Relaxed surfaces of SiGeZr2Se2 (P-4m2)

Miller indices refer to the conventional cell with roughly a = 3.6 Å, c = 8.5 Å. A slab's termination, or an adsorbate's site, needn't be the most stable one. Unless it was free, the lattice is the bulk crystal's, which may come from another functional.

A (001) slab (2 Ge, 4 Se, 2 Si and 4 Zr atoms), relaxed in RPBE:
12
Lattice="3.6904 0 0 0 3.6904 0 0 0 30.0428" pbc="T T F"
Se 0 1.845 7.429
Zr 1.845 0 8.559
Si 0 0 10.732
Ge 1.845 1.845 10.733
Zr 0 1.845 12.926
Se 1.845 0 13.945
Se 0 1.845 16.098
Zr 1.845 0 17.116
Si 0 0 19.311
Ge 1.845 1.845 19.31
Zr 0 1.845 21.484
Se 1.845 0 22.614

A (001) slab with CO added as an adsorbate (1 C, 8 Ge, 1 O, 16 Se, 8 Si and 16 Zr atoms), relaxed in RPBE with the first 24 atoms held:
50
Lattice="7.3808 0 0 0 7.3808 0 0 0 30.0428" pbc="T T F"
Se 0 1.845 6.179
Se 3.69 1.845 6.179
Se 0 5.536 6.179
Se 3.69 5.536 6.179
Zr 1.845 0 7.309
Zr 5.536 0 7.309
Zr 1.845 3.69 7.309
Zr 5.536 3.69 7.309
Si 0 0 9.482
Si 3.69 0 9.482
Ge 1.845 1.845 9.483
Ge 5.536 1.845 9.483
Si 0 3.69 9.482
Si 3.69 3.69 9.482
Ge 1.845 5.536 9.483
Ge 5.536 5.536 9.483
Zr 0 1.845 11.676
Zr 3.69 1.845 11.676
Zr 0 5.536 11.676
Zr 3.69 5.536 11.676
Se 1.845 0 12.695
Se 5.536 0 12.695
Se 1.845 3.69 12.695
Se 5.536 3.69 12.695
Se 3.689 1.844 14.838
Se 7.38 1.844 14.845
Se 3.689 5.535 14.839
Se 7.38 5.535 14.84
Zr 1.847 3.693 15.865
Zr 5.532 3.693 15.865
Zr 1.847 7.376 15.865
Zr 5.532 7.376 15.865
Ge 1.851 1.844 18.045
Ge 5.527 1.844 18.045
Si 7.379 3.698 18.048
Si 7.379 7.37 18.048
Si 3.689 3.689 18.068
Ge 1.849 5.534 18.07
Ge 5.528 5.534 18.07
Si 3.689 7.378 18.068
Zr 3.688 1.843 20.231
Zr 7.378 1.843 20.184
Zr 7.379 5.533 20.232
Zr 3.688 5.533 20.311
Se 1.805 0.037 21.355
Se 5.571 0.037 21.356
Se 1.805 3.649 21.355
Se 5.571 3.649 21.355
C 3.685 5.53 22.724
O 3.682 5.528 23.869

A (001) slab with CO added as an adsorbate (1 C, 8 Ge, 1 O, 16 Se, 8 Si and 16 Zr atoms), relaxed in RPBE with the first 24 atoms held:
50
Lattice="7.3808 0 0 0 7.3808 0 0 0 30.0428" pbc="T T F"
Se 0 1.845 6.179
Se 3.69 1.845 6.179
Se 0 5.536 6.179
Se 3.69 5.536 6.179
Zr 1.845 0 7.309
Zr 5.536 0 7.309
Zr 1.845 3.69 7.309
Zr 5.536 3.69 7.309
Si 0 0 9.482
Si 3.69 0 9.482
Ge 1.845 1.845 9.483
Ge 5.536 1.845 9.483
Si 0 3.69 9.482
Si 3.69 3.69 9.482
Ge 1.845 5.536 9.483
Ge 5.536 5.536 9.483
Zr 0 1.845 11.676
Zr 3.69 1.845 11.676
Zr 0 5.536 11.676
Zr 3.69 5.536 11.676
Se 1.845 0 12.695
Se 5.536 0 12.695
Se 1.845 3.69 12.695
Se 5.536 3.69 12.695
Se 0 1.845 14.839
Se 3.69 1.845 14.839
Se 0 5.536 14.839
Se 3.69 5.536 14.839
Zr 1.845 0 15.863
Zr 5.536 0 15.863
Zr 1.845 3.691 15.863
Zr 5.536 3.691 15.863
Si 0 0 18.059
Si 3.69 0 18.059
Ge 1.845 1.845 18.057
Ge 5.535 1.845 18.057
Si 0 3.69 18.058
Si 3.69 3.69 18.058
Ge 1.845 5.536 18.057
Ge 5.536 5.536 18.057
Zr 0 1.845 20.231
Zr 3.69 1.845 20.231
Zr 0 5.535 20.231
Zr 3.69 5.535 20.231
Se 1.845 0 21.358
Se 5.536 0 21.358
Se 1.845 3.69 21.358
Se 5.535 3.69 21.358
C 0 0.085 25.583
O 0 1.225 25.608
